Relaxed surfaces of Ag5Ta4O12 (F-43m)

Miller indices refer to the conventional cell with roughly a = 10.4 Å. A slab's termination, or an adsorbate's site, needn't be the most stable one. Unless it was free, the lattice is the bulk crystal's, which may come from another functional.

A (111) slab (10 Ag, 24 O and 8 Ta atoms), relaxed in r2SCAN with the first 18 atoms held:
42
Lattice="7.3892 0 0 -3.6946 6.3992 0 0 0 25.4494" pbc="T T F"
Ag 2.25 1.299 10.704
Ag 5.139 1.299 10.704
Ag 3.695 3.801 10.704
Ta 0 4.266 10.861
Ag 0 0 11.622
O -1.426 3.443 11.966
O 1.426 3.443 11.966
O 0 5.913 11.966
O 2.279 1.316 13.483
O 5.11 1.316 13.483
O 3.695 3.767 13.483
Ta 3.695 0.007 13.887
Ta 1.853 3.196 13.887
Ta 5.536 3.196 13.887
O 0 2.62 14.295
O -1.426 5.089 14.295
O 1.426 5.089 14.295
Ag 0 0 14.378
O -1.343 3.491 7.211
O 1.343 3.491 7.211
O 0 5.817 7.211
O 1.332 0.769 7.574
O 6.057 0.769 7.574
O 3.695 4.861 7.574
Ta 0 2.198 7.796
Ta -1.791 5.3 7.796
Ta 1.791 5.3 7.796
Ag 3.695 2.133 8.48
O 0 2.59 9.605
O -1.451 5.104 9.605
O 1.451 5.104 9.605
O 3.695 0.563 15.704
O 2.335 2.918 15.704
O 5.054 2.918 15.704
Ag 0 4.266 16.369
Ta 3.695 2.133 17.004
Ag 0 1.626 17.638
Ag -2.287 5.586 17.638
Ag 2.287 5.586 17.638
O 2.144 1.238 17.831
O 5.246 1.238 17.831
O 3.695 3.924 17.831

A (331) slab (25 Ag, 60 O and 20 Ta atoms), relaxed in r2SCAN with the first 38 atoms held:
105
Lattice="7.3892 0 0 3.6946 16.1044 0 0 0 26.8868" pbc="T T F"
O 5.121 14.082 11.635
O 9.658 14.082 11.635
O 3.695 3.985 11.684
O 5.963 8.803 12.013
O 8.815 8.803 12.013
Ag 1.445 2.396 12.058
Ag 5.945 2.396 12.058
Ta 7.389 10.177 12.129
O 5.974 11.542 12.245
O 8.804 11.542 12.245
Ag 3.695 0.848 12.423
O 7.389 0.268 12.56
O 2.279 6.258 12.602
O 5.11 6.258 12.602
Ag 3.695 9.986 12.581
Ag 7.389 4.716 12.996
O 7.389 13.814 13.163
Ta 3.695 5.088 13.316
Ta 5.548 13.134 13.323
Ta 9.231 13.134 13.323
O 3.695 12.446 13.485
O 2.269 3.911 14.032
O 5.121 3.911 14.032
O 7.389 9.918 14.081
O 5.121 14.736 14.411
O 9.658 14.736 14.411
Ta 7.389 0.005 14.526
Ag 2.25 8.329 14.456
Ag 5.139 8.329 14.456
O 1.415 1.371 14.642
O 5.974 1.371 14.642
Ag 7.389 6.781 14.821
O 3.695 6.201 14.958
O 5.974 12.191 15
O 8.804 12.191 15
Ag 7.389 15.92 14.979
Ag 3.695 10.649 15.393
O 7.389 3.643 15.56
O 1.747 0.134 7.158
O 7.301 10.069 7.193
Ag 7.427 12.267 7.598
Ag 5.568 14.182 8.028
O 7.398 1.888 8.192
O 4.656 3.424 8.155
Ag 7.035 6.298 8.352
O 3.984 0.894 8.531
Ta 1.973 1.184 8.588
Ag 8.261 14.677 8.606
Ta 7.973 9.543 8.779
O 9.707 10.349 8.771
Ta 5.665 1.869 8.863
Ag 4.323 9.58 8.969
Ag 10.111 12.407 8.96
O 8.723 7.792 9.103
O 3.503 14.365 9.17
O 2.345 3.048 9.261
O 6.156 8.354 9.338
O 5.052 5.81 9.625
Ta 3.882 4.285 9.74
O 2.436 5.568 9.886
Ag 7.856 4.149 10.076
O 1.506 0.35 10.192
O 6.026 0.549 10.239
O 5.736 3.274 10.219
O 7.29 10.57 10.211
Ag 6.766 13.005 10.191
O 3.693 7.862 10.819
Ta 1.925 7.173 10.923
Ta 5.604 7.265 10.899
Ta 3.643 15.161 10.882
O 7.381 6.443 11.106
Ta 7.389 11.143 15.596
Ta 1.833 2.953 15.711
Ta 5.556 2.964 15.699
O 3.695 2.38 15.958
O 5.888 9.817 16.471
O 8.884 9.817 16.472
O 3.691 15.863 16.547
O 2.167 4.701 16.648
O 5.222 4.706 16.652
Ta 3.692 5.795 17.112
Ag 7.39 5.52 17.218
O 1.267 2.155 17.431
O 6.121 2.164 17.434
O 7.387 11.982 17.409
O 2.335 7.259 17.568
O 5.044 7.26 17.571
Ta 7.376 0.728 18.095
Ta 5.567 8.983 18.076
Ta 9.204 8.982 18.076
O 7.385 8.432 18.529
O 3.691 9.421 18.457
O 3.687 4.987 18.832
Ag 2.349 3.215 18.985
Ag 5.04 3.229 18.979
O 5.846 0.228 19.15
Ag 3.68 0.42 19.104
O 1.512 0.239 19.165
Ta 7.386 11.644 19.219
O 5.893 10.501 19.432
O 8.877 10.501 19.433
Ag 3.692 11.807 19.381
Ag 5.097 14.103 19.583
Ag 9.673 14.098 19.58
O 7.385 13.241 20.089

A (311) slab (20 Ag, 48 O and 16 Ta atoms), relaxed in r2SCAN with the first 31 atoms held:
84
Lattice="7.3892 0 0 -3.6946 12.2536 0 0 0 27.503" pbc="T T F"
Ag 3.695 3.342 11.573
O 3.695 11.4 11.808
Ta 0 1.11 11.96
Ta -1.841 7.239 11.97
Ta 1.841 7.239 11.97
Ag 3.695 0.628 12.052
O 0 3.088 12.112
O -1.415 5.404 12.545
O 1.415 5.404 12.545
O 3.695 6.938 12.609
O 1.426 0.938 13.328
O 5.963 0.938 13.328
Ag -1.445 10.704 13.284
Ag 1.445 10.704 13.284
Ta 0 4.463 13.541
O -1.415 7.964 13.752
O 1.415 7.964 13.752
Ag 3.695 4.699 13.971
O 3.695 1.967 14.489
O 1.426 3.518 14.544
O 5.963 3.518 14.544
Ag 3.695 10.026 14.723
O 0 5.83 14.958
Ta 1.853 1.669 15.121
Ta 5.536 1.669 15.121
Ta 0 7.794 15.111
Ag 3.695 7.312 15.203
O 0 9.772 15.262
O -1.415 12.087 15.695
O 1.415 12.087 15.695
O 0 1.368 15.76
O 3.499 6.029 7.608
Ag 0.063 3.712 7.959
O -1.412 7.473 8.037
O 0.015 0.745 8.084
O 5.518 2.643 8.305
O 1.967 2.681 8.432
Ag -1.072 9.567 8.441
O 3.688 0.46 8.499
O 3.44 8.886 8.732
Ta 4.231 7.15 8.767
Ta 1.796 0.846 8.871
Ta 5.592 0.814 8.857
Ag 0.476 6.881 8.886
Ag 2.344 4.575 9.306
O -2.265 11.141 9.375
O 2.195 11.186 9.396
Ag 5.244 4.298 9.481
O 2.339 6.612 10.083
O 5.028 6.191 10.285
Ta 3.563 10.122 10.256
O 5.836 1.279 10.642
O 1.562 1.236 10.668
Ag 0.024 10.232 10.941
O -2.431 8.826 10.989
O 2.281 9.093 11.334
O -0.009 7.562 11.401
Ag 2.173 5.07 16.198
Ag 4.962 4.732 16.329
O -1.654 7.785 16.378
Ta 0.009 11.186 16.6
O 1.015 7.62 16.763
O 2.414 2.326 16.869
O 4.989 2.369 16.879
Ag 3.435 11.691 17.087
O 1.413 10.098 17.531
O -1.703 10.23 17.733
Ag 0.024 5.732 18.017
O 3.678 0.131 18.097
Ta -1.887 8.393 18.082
O 3.583 8.163 18.234
Ta 3.644 2.075 18.42
Ta 3.499 5.872 18.513
Ta 1.601 8.619 18.7
O 5.297 6.36 18.782
O 3.552 4.106 18.91
O -0.292 8.34 19.133
O 1.908 6.556 19.245
Ag -2.229 11.9 19.212
Ag -0.048 1.925 19.347
O 5.244 1.75 19.514
O 2.07 1.812 19.503
Ag 2.053 11.864 19.764
O 2.085 9.719 20.049

A (210) slab (25 Ag, 60 O and 20 Ta atoms), relaxed in r2SCAN with the first 38 atoms held:
105
Lattice="10.4499 0 0 -5.2249 11.6833 0 0 0 26.5072" pbc="T T F"
O 2.612 9.982 11.145
Ag 6.816 0.712 11.21
Ag 0 4.673 11.412
O 3.224 4.673 11.412
O 7.226 4.673 11.412
Ag -3.634 8.635 11.614
O -2.612 11.048 11.678
Ta 3.923 2.926 11.994
O 2.612 7.276 12.047
Ta 1.302 8.764 12.002
O 0 10.242 11.958
Ag 8.859 2.539 12.123
O 5.225 6.463 12.307
O 0.596 1.168 12.58
O 4.629 1.168 12.58
O 0 7.557 12.853
Ag 3.634 11.481 13.037
O -2.612 6.744 13.113
O 5.225 3.778 13.202
Ta 6.527 5.256 13.159
Ta -1.302 11.094 13.166
O 2.612 2.972 13.482
Ag 1.591 5.385 13.546
O -2.001 9.347 13.748
O 2.001 9.347 13.748
Ag 5.225 9.347 13.748
Ag 6.816 1.625 13.951
O 7.837 4.038 14.015
Ta 1.302 1.754 14.338
O 0 3.232 14.295
Ta -1.302 7.6 14.331
O 2.612 0.266 14.384
Ag 3.634 7.212 14.46
O 0 11.137 14.643
O -0.596 5.842 14.917
O 5.821 5.842 14.917
O 0 0.547 15.19
Ag 3.634 4.471 15.374
O -0.317 2.743 7.338
O 0.774 6.733 7.343
Ag 0.284 4.73 7.438
O 0.228 9.478 8.11
O 5.277 3.551 8.162
Ag 3.241 4.645 8.22
O 2.957 9.013 8.265
O 5.872 9.317 8.322
Ag 3.947 1.875 8.55
Ta 1.354 7.985 8.537
Ag 1.48 11.275 8.52
O 3.729 11.66 8.451
Ag 6.862 7.455 8.579
Ag -1.389 10.673 8.58
Ta 9.343 1.824 8.685
O 7.777 5.498 8.86
O 2.31 0.355 9.026
O 7.782 2.662 9.22
O 2.65 6.588 9.338
Ta 4.431 9.759 9.31
Ta 6.451 4.168 9.541
O 5.249 5.668 9.714
Ag -1.158 6.603 9.784
O -0.016 2.039 10.176
O 0.52 7.894 10.305
O 4.649 8.277 10.483
O 5.241 10.994 10.585
Ta 1.473 0.573 10.708
O 5.406 2.855 10.692
Ta 3.89 6.433 10.823
O 2.576 2.134 10.918
Ta -1.314 4.095 15.436
Ta 1.208 9.909 15.406
O 0.001 8.429 15.581
O 2.639 11.24 15.638
O -2.769 7.613 15.711
Ag -3.516 9.871 15.791
O 8.433 2.262 15.916
Ag 1.516 6.202 16.124
O 2.095 2.311 16.199
Ta 9.142 0.658 16.579
O 7.691 4.799 16.608
O 2.446 8.697 16.625
Ta 6.626 6.396 16.709
Ag -1.631 11.524 16.716
O -0.113 4.126 17.129
O 4.894 7.427 17.117
O 0.541 10.582 17.299
O 4.494 10.456 17.466
O -0.101 1.505 17.847
Ta 1.337 2.823 17.813
O 5.307 4.887 17.839
Ag 6.67 2.985 17.852
Ta 3.665 5.73 17.923
Ta 3.665 8.828 17.941
O 7.672 0.942 18.143
Ag -0.932 5.95 18.12
Ag -3.942 11.217 18.219
O 2.338 4.535 18.346
O -2.874 6.98 18.262
Ag -2.273 9.138 18.258
Ta 1.446 11.187 18.806
O 3.356 7.172 19.068
O 2.216 1.993 19.151
O 2.602 9.754 19.282
Ag 3.522 0.117 19.442
O 5.581 0.025 20.129
